Relaxed crystal structures

YTa3O6 (P63/mcm), relaxed in r2SCAN:
{"group": "P6_3/mcm", "cell": {"a": 5.029, "c": 11.582}, "sites": [["Y", "2b", 0, 0, 0], ["Ta", "6g", 0.6626, 0, 0.25], ["O", "12k", 0.3277, 0, 0.1365]]}

YTa3O6 (P6322), relaxed in r2SCAN:
{"group": "P6_322", "cell": {"a": 5.028, "c": 11.585}, "sites": [["Y", "2c", "1/3", "2/3", 0.25], ["Ta", "6g", 0.3313, 0, 0], ["O", "12i", 0.6614, -0.0043, 0.1136]]}

YTaNb2O6 (Cmcm), relaxed in r2SCAN:
{"group": "Cmcm", "cell": {"a": 8.752, "b": 5.044, "c": 11.546}, "sites": [["Y", "4a", 0, 0, 0], ["Ta", "4c", 0, 0.6573, 0.25], ["Nb", "8g", 0.1687, 0.1638, 0.25], ["O", "8f", 0, 0.3276, 0.1367], ["O", "16h", 0.1606, 0.829, 0.1368]]}

YTaNb2O6 (C2221), relaxed in r2SCAN:
{"group": "C222_1", "cell": {"a": 5.049, "b": 8.738, "c": 11.552}, "sites": [["Y", "4b", 0, 0.3304, 0.25], ["Ta", "4a", 0.3286, 0, 0], ["Nb", "8c", 0.8318, 0.1656, 0], ["O", "8c", 0.6548, 0.9971, 0.1132], ["O", "8c", 0.6728, 0.3355, 0.1133], ["O", "8c", 0.6649, 0.6668, 0.1132]]}

YTa2NbO6 (Cmcm), relaxed in r2SCAN:
{"group": "Cmcm", "cell": {"a": 8.723, "b": 5.045, "c": 11.56}, "sites": [["Y", "4a", 0, 0, 0], ["Nb", "4c", 0, 0.6682, 0.25], ["Ta", "8g", 0.1688, 0.1742, 0.25], ["O", "8f", 0, 0.3265, 0.1366], ["O", "16h", 0.1666, 0.8447, 0.1366]]}

YTa2NbO6 (Cmcm), relaxed in PBEsol:
{"group": "Cmcm", "cell": {"a": 8.699, "b": 5.028, "c": 11.454}, "sites": [["Y", "4a", 0, 0, 0], ["Nb", "4c", 0, 0.668, 0.25], ["Ta", "8g", 0.1686, 0.1738, 0.25], ["O", "8f", 0, 0.3281, 0.1361], ["O", "16h", 0.1666, 0.8434, 0.1362]]}

YTaNb2O6 (Amm2), relaxed in r2SCAN:
{"group": "Amm2", "cell": {"a": 5.8, "b": 8.739, "c": 5.037}, "sites": [["Y", "2a", 0, 0, 0], ["Ta", "2b", 0.5, 0, 0.6581], ["Nb", "4e", 0.5, 0.1687, 0.1647], ["O", "4c", 0.2742, 0, 0.327], ["O", "8f", 0.2743, 0.1599, 0.8305]]}

YGeTaO6 (P312), relaxed in r2SCAN:
{"group": "P312", "cell": {"a": 5.095, "c": 4.867}, "sites": [["Y", "1a", 0, 0, 0], ["Ta", "1d", "1/3", "2/3", 0.5], ["Ge", "1f", "2/3", "1/3", 0.5], ["O", "6l", 0.3704, 0.0126, 0.2817]]}

YTa2NbO6 (Ama2), relaxed in r2SCAN:
{"group": "Ama2", "cell": {"a": 11.56, "b": 5.038, "c": 8.734}, "sites": [["Y", "4a", 0, 0, 0], ["Nb", "4b", 0.25, 0.1659, 0.1656], ["Ta", "4b", 0.25, 0.166, 0.8282], ["Ta", "4b", 0.25, 0.6597, -0.0031], ["O", "8c", 0.1366, 0.3275, -0.006], ["O", "8c", 0.1366, 0.8276, 0.1607], ["O", "8c", 0.1367, 0.8368, 0.8365]]}

YTa2NbO6 (Cm), relaxed in r2SCAN:
{"group": "Cm", "cell": {"a": 5.13, "b": 8.773, "c": 5.96, "beta": 106.54}, "sites": [["Y", "2a", 0, 0, 0], ["Nb", "2a", 0.4687, 0, 0.4985], ["Ta", "4b", 0.0333, 0.1787, 0.5], ["O", "2a", 0.7956, 0, 0.3212], ["O", "4b", 0.2545, 0.1756, 0.2475], ["O", "2a", 0.2316, 0, 0.7362], ["O", "4b", 0.2605, 0.337, 0.7197]]}

YTa3O6 (C2/m), relaxed in r2SCAN:
{"group": "C2/m", "cell": {"a": 5.095, "b": 8.79, "c": 5.9, "beta": 103.28}, "sites": [["Y", "2a", 0, 0, 0], ["Ta", "2d", 0, 0.5, 0.5], ["Ta", "4h", 0, 0.1931, 0.5], ["O", "4i", 0.2078, 0, 0.6912], ["O", "8j", 0.2401, 0.3405, 0.7445]]}
